Relaxed surfaces of AgInCdS3 (C2221)

Miller indices refer to the conventional cell with roughly a = 17.7 Å, b = 5.9 Å, c = 5.8 Å. A slab's termination, or an adsorbate's site, needn't be the most stable one. Unless it was free, the lattice is the bulk crystal's, which may come from another functional.

A (310) slab (6 Ag, 6 Cd, 6 In and 18 S atoms), relaxed in r2SCAN:
36
Lattice="5.852 0 0 0 12.3706 0 0 0 24.7704" pbc="T T F"
S 1.391 11.286 6.757
S 1.569 3.184 7.16
S 1.382 7.287 7.247
Ag 0.466 0.996 7.669
In 0.325 9.432 7.741
Cd 0.277 5.131 7.896
Ag 2.596 11.474 8.947
In 2.857 3.054 9.223
S 4.324 1.055 9.271
Cd 2.926 7.314 9.268
S 4.328 9.439 9.335
S 4.218 5.153 9.461
S 1.339 11.474 11.239
In 5.766 1.147 11.296
S 1.417 3.125 11.28
Ag 0.036 5.266 11.448
S 1.474 7.377 11.403
Cd 5.744 9.378 11.493
Ag 2.962 3.274 13.322
Cd 2.818 11.532 13.277
S 4.4 1.163 13.367
S 4.343 5.415 13.491
In 2.84 7.393 13.474
S 4.265 9.436 13.531
S 1.292 3.387 15.309
S 1.402 11.472 15.435
Cd 0 1.226 15.502
In 5.783 5.486 15.547
S 1.398 7.485 15.499
Ag 5.522 9.436 15.824
Cd 3.203 3.409 16.874
In 3.251 11.479 17.029
Ag 3.392 7.544 17.101
S 4.308 1.253 17.523
S 4.495 5.356 17.61
S 4.317 9.624 18.014

A (310) slab (6 Ag, 6 Cd, 6 In and 18 S atoms), relaxed in r2SCAN:
36
Lattice="5.852 0 0 0 12.3706 0 0 0 24.7773" pbc="T T F"
S 4.198 4.768 6.917
S 4.533 8.891 6.978
S 4.381 0.783 7.3
Cd 3.255 6.954 7.681
Ag 3.343 10.865 7.744
In 3.222 2.829 7.897
Ag 5.596 4.94 9.006
Cd 5.733 8.958 9.147
In 5.844 0.676 9.289
S 1.391 11.038 9.32
S 1.277 2.832 9.351
S 1.416 6.878 9.384
S 4.395 0.786 11.315
S 4.331 4.973 11.312
S 4.303 8.955 11.328
Ag 2.883 2.854 11.389
In 2.825 6.963 11.434
Cd 2.911 11.075 11.37
In 5.751 4.968 13.343
Cd 5.837 0.856 13.408
S 1.377 2.976 13.449
Ag 5.81 9.078 13.388
S 1.405 6.958 13.465
S 1.469 11.145 13.463
S 4.342 5.053 15.394
S 4.203 9.099 15.426
S 4.317 0.893 15.457
In 2.918 11.256 15.488
Cd 2.807 2.973 15.63
Ag 2.67 6.991 15.771
In 0.296 9.102 16.88
Ag 0.417 1.066 17.033
Cd 0.329 4.978 17.096
S 1.455 11.148 17.477
S 1.606 3.04 17.799
S 1.272 7.163 17.86

A (201) slab (6 Ag, 6 Cd, 6 In and 18 S atoms), relaxed in r2SCAN with the first 14 atoms held:
36
Lattice="5.9342 0 0 2.9671 10.3944 0 0 0 28.4297" pbc="T T F"
S 7.442 8.145 11.557
Ag 5.934 6.136 12.036
S 1.533 4.118 12.432
Ag 5.934 2.1 12.827
S 1.508 0.092 13.307
Cd 2.967 8.456 13.616
S 4.426 6.425 14.081
In 2.967 4.452 14.429
S 4.402 2.471 14.85
In 2.967 0.49 15.271
S 7.393 8.911 15.619
Cd 5.934 6.881 16.084
S 1.508 4.85 16.393
Ag 5.934 2.842 16.873
S 7.759 7.445 7.31
Ag 5.979 8.764 8.051
S 1.61 3.49 8.337
Ag 6.337 5.732 8.44
Cd 6.198 1.725 9.275
S 4.285 9.823 9.308
In 2.855 7.751 9.485
S 4.395 5.843 10.009
In 2.924 3.883 10.36
S 4.312 1.848 10.837
Cd 5.92 10.12 11.258
S 1.571 0.833 17.28
Ag 2.802 9.415 17.751
S 4.41 7.306 18.093
Cd 2.987 5.194 18.475
S 4.344 3.132 18.85
In 2.889 1.135 19.42
In 6.299 7.607 19.583
S 7.457 9.669 19.919
Cd 6.296 3.421 20.367
S 7.421 5.682 20.5
S 1.457 1.496 21.293
